Relaxed structures: MnI4

In MnI4, one Mn atom in 6 was replaced by V, Fe or Re. All runs used one cell of 30 atoms, in which the atoms and the lattice relaxed.

V substituting for Mn in MnI4 (P-1), 1 in 6, spin-polarized, relaxed in rVV10 (our DFT code):
30
Lattice="6.2487 -3.9803 6.8909 6.4326 3.9887 -6.8836 -0.0844 7.9692 6.8875" pbc="T T T"
Mn 6.418 5.105 -5.169
I 7.937 3.047 -3.935
I 4.904 4.934 -2.918
Mn 6.348 2.854 -1.71
I 7.881 1.014 -0.672
I 1.484 0.951 -0.541
I 7.885 4.897 -0.484
I 4.779 3.073 0.498
I 11.043 2.921 0.748
I 4.743 6.938 0.75
Mn 6.332 5.116 1.737
I 7.935 -0.995 2.734
I 1.601 2.921 2.686
I 7.94 6.92 2.726
I 7.827 3.054 2.95
I 4.779 4.915 3.961
I 11.077 5.017 4.138
I 4.71 1.031 4.159
I 4.658 9.023 4.155
Mn 6.28 2.861 5.176
I 7.871 1.05 6.173
I 1.534 5.021 6.166
I 7.811 4.894 6.39
I 4.73 3.062 7.389
I 11.075 7.028 7.408
I 4.585 6.963 7.594
V 6.221 5.23 8.619
I 7.748 3.084 9.829
I 4.627 4.878 10.827
Mn 6.192 2.856 12.039

V substituting for Mn in MnI4 (P-1), 1 in 6, spin-polarized, relaxed in BEEF-vdW (VASP):
30
Lattice="6.8291 -4.263 6.9749 7.0533 4.2661 -6.992 -0.1093 8.5331 6.9858" pbc="T T T"
Mn 7.038 5.38 -5.259
I 8.526 3.322 -3.957
I 5.51 5.168 -3.022
Mn 6.961 3.105 -1.74
I 8.565 1.279 -0.779
I 1.499 0.897 -0.509
I 8.471 5.153 -0.471
I 5.405 3.374 0.464
I 12.202 2.909 0.812
I 5.288 7.23 0.829
Mn 6.924 5.419 1.745
I 1.647 2.914 2.628
I 8.604 -1.242 2.671
I 8.583 7.206 2.664
I 8.391 3.348 3.017
I 5.379 5.186 3.968
I 5.226 1.308 4.298
I 12.196 5.565 4.253
I 5.192 9.843 4.314
Mn 6.85 3.125 5.246
I 1.575 5.554 6.141
I 8.491 1.327 6.18
I 8.36 5.172 6.519
I 12.284 7.576 7.443
I 5.315 3.394 7.457
I 5.065 7.282 7.795
V 6.783 5.606 8.732
I 8.287 3.4 9.976
I 5.215 5.143 10.928
Mn 6.765 3.1 12.19

V substituting for Mn in MnI4 (P-1), 1 in 6, spin-polarized, relaxed in r2SCAN+rVV10 (our DFT code):
30
Lattice="6.1314 -4.0142 6.8472 6.4299 4.0494 -6.9316 -0.1164 8.0111 6.8595" pbc="T T T"
Mn 6.393 5.129 -5.21
I 7.919 3.1 -3.984
I 4.876 4.99 -2.963
Mn 6.313 2.924 -1.759
I 7.785 1.01 -0.721
I 1.469 0.971 -0.545
I 7.849 4.904 -0.535
I 4.707 3.101 0.436
I 10.921 2.963 0.677
I 4.723 6.985 0.713
Mn 6.273 5.092 1.68
I 7.874 6.96 2.632
I 7.826 -1.031 2.692
I 1.568 2.929 2.677
I 7.768 3.078 2.905
I 4.709 4.945 3.907
I 10.95 5.11 4.003
I 4.692 1.037 4.104
I 4.632 9.09 4.076
Mn 6.207 2.937 5.122
I 7.767 1.082 6.126
I 1.446 5.067 6.115
I 7.717 4.937 6.343
I 4.646 3.107 7.324
I 10.885 7.11 7.285
I 4.502 6.96 7.528
V 6.118 5.217 8.552
I 7.616 3.138 9.752
I 4.497 4.914 10.734
Mn 6.029 2.935 11.961

Fe substituting for Mn in MnI4 (P-1), 1 in 6, spin-polarized, relaxed in rVV10 (our DFT code):
30
Lattice="6.1988 -3.9723 6.8736 6.4119 3.9772 -6.9001 -0.1022 7.9531 6.8894" pbc="T T T"
Mn 6.383 5.106 -5.179
I 7.879 3.045 -3.95
I 4.816 4.899 -2.963
Mn 6.321 2.853 -1.73
I 7.897 1.024 -0.731
I 1.54 0.929 -0.487
I 7.836 4.899 -0.514
I 4.773 3.052 0.494
I 11.002 2.951 0.691
I 4.71 6.924 0.717
Mn 6.289 5.105 1.712
I 7.852 -1.069 2.696
I 1.553 2.94 2.726
I 7.881 6.916 2.703
I 7.793 3.054 2.943
I 4.73 4.911 3.926
I 4.649 1.041 4.153
I 10.947 5.021 4.161
I 4.625 8.989 4.165
Mn 6.234 2.861 5.159
I 7.811 1.036 6.153
I 1.52 5.028 6.15
I 7.715 4.892 6.414
I 4.689 3.076 7.378
I 10.977 7.046 7.351
I 4.609 6.886 7.596
Fe 6.174 5.105 8.586
I 7.656 3.076 9.808
I 4.647 4.902 10.784
Mn 6.121 2.873 12.032

Fe substituting for Mn in MnI4 (P-1), 1 in 6, spin-polarized, relaxed in BEEF-vdW (VASP) (doubtful: it relaxed to a cell whose proportions differ from the given one's by over 8%):
30
Lattice="6.7135 -4.5093 6.8595 6.9264 4.1261 -7.0944 -0.4691 8.7662 7.0471" pbc="T T T"
Mn 6.827 5.329 -5.333
I 8.319 3.287 -4.033
I 5.275 5.094 -3.125
Mn 6.735 3.034 -1.842
I 8.349 1.203 -0.934
I 1.478 1.031 -0.464
I 8.209 5.102 -0.526
I 5.187 3.239 0.36
I 11.874 2.581 0.589
I 4.97 7.099 0.777
Mn 6.646 5.31 1.686
I 8.25 -1.277 2.47
I 8.204 7.183 2.636
I 1.527 3.031 2.673
I 8.165 3.309 2.954
I 5.044 4.985 3.862
I 5.092 1.058 4.107
I 12.025 5.219 4.217
I 4.624 9.986 4.253
Mn 6.554 2.96 5.158
I 8.285 1.246 6.109
I 1.423 5.923 6.318
I 7.954 5.111 6.424
I 4.95 3.042 7.277
I 11.69 7.465 7.262
I 4.408 6.999 7.687
Fe 6.4 5.557 8.624
I 7.977 3.474 9.987
I 4.728 4.955 10.844
Mn 6.393 3.209 12.164

Fe substituting for Mn in MnI4 (P-1), 1 in 6, spin-polarized, relaxed in r2SCAN+rVV10 (our DFT code):
30
Lattice="6.0203 -4.0861 6.7576 6.4596 4.068 -7.0066 -0.2372 8.1504 6.8799" pbc="T T T"
Mn 6.397 5.151 -5.298
I 7.888 3.119 -4.037
I 4.846 5.04 -3.083
Mn 6.282 3.001 -1.837
I 7.723 1.043 -0.829
I 7.803 4.964 -0.589
I 1.484 0.982 -0.5
I 4.664 3.165 0.348
I 10.82 2.915 0.481
I 4.67 7.052 0.643
Mn 6.197 5.139 1.61
I 7.773 -1.091 2.608
I 7.769 7.022 2.574
I 1.508 2.955 2.681
I 7.668 3.13 2.858
I 4.593 4.977 3.802
I 10.827 5.126 3.89
I 4.578 1.059 4.058
I 4.487 9.264 4.061
Mn 6.073 2.978 5.06
I 7.642 1.111 6.047
I 1.354 5.191 6.123
I 7.569 4.966 6.276
I 10.699 7.185 7.086
I 4.478 3.101 7.207
I 4.311 7.032 7.46
Fe 5.944 5.311 8.471
I 7.45 3.146 9.743
I 4.305 4.947 10.665
Mn 5.838 3.001 11.884

Re substituting for Mn in MnI4 (P-1), 1 in 6, spin-polarized, relaxed in rVV10 (our DFT code):
30
Lattice="6.2461 -3.99 6.9218 6.4318 3.9998 -6.915 -0.0839 7.9695 6.9058" pbc="T T T"
Mn 6.395 5.121 -5.18
I 7.92 3.046 -3.96
I 4.883 4.947 -2.935
Mn 6.357 2.859 -1.726
I 7.88 0.997 -0.703
I 1.477 0.947 -0.529
I 7.903 4.898 -0.499
I 4.79 3.096 0.5
I 11.025 2.928 0.749
I 4.771 6.953 0.728
Mn 6.34 5.118 1.72
I 1.585 2.918 2.702
I 7.941 6.92 2.731
I 7.932 -1.013 2.759
I 7.839 3.05 2.94
I 4.788 4.916 3.961
I 4.709 1.019 4.158
I 11.085 5.034 4.162
I 4.641 9.032 4.18
Mn 6.28 2.851 5.156
I 7.86 1.072 6.22
I 1.569 5.018 6.184
I 7.808 4.938 6.397
I 4.708 3.073 7.413
I 11.05 7.025 7.444
I 4.587 6.951 7.614
Re 6.219 5.128 8.644
I 7.758 3.09 9.857
I 4.619 4.92 10.87
Mn 6.191 2.839 12.132

Re substituting for Mn in MnI4 (P-1), 1 in 6, spin-polarized, relaxed in r2SCAN+rVV10 (our DFT code):
30
Lattice="6.0711 -4.0508 6.8412 6.4377 4.0624 -7.0015 -0.1727 8.0643 6.8924" pbc="T T T"
Mn 6.368 5.152 -5.258
I 7.875 3.111 -4.047
I 4.829 5.013 -3.019
Mn 6.28 2.948 -1.822
I 7.738 0.999 -0.816
I 7.85 4.928 -0.573
I 1.478 0.971 -0.513
I 4.693 3.13 0.393
I 10.868 2.977 0.609
I 4.752 7.011 0.645
Mn 6.259 5.1 1.629
I 7.822 6.965 2.638
I 7.745 -1.069 2.698
I 1.53 2.935 2.714
I 7.734 3.08 2.86
I 4.656 4.943 3.85
I 10.917 5.117 4.008
I 4.605 1.029 4.067
I 4.515 9.14 4.069
Mn 6.133 2.935 5.069
I 7.669 1.098 6.131
I 1.476 5.078 6.151
I 7.632 4.997 6.358
I 4.546 3.141 7.342
I 10.754 7.157 7.261
I 4.426 6.956 7.471
Re 6.009 5.169 8.548
I 7.54 3.193 9.75
I 4.389 4.993 10.716
Mn 5.952 2.943 12.051
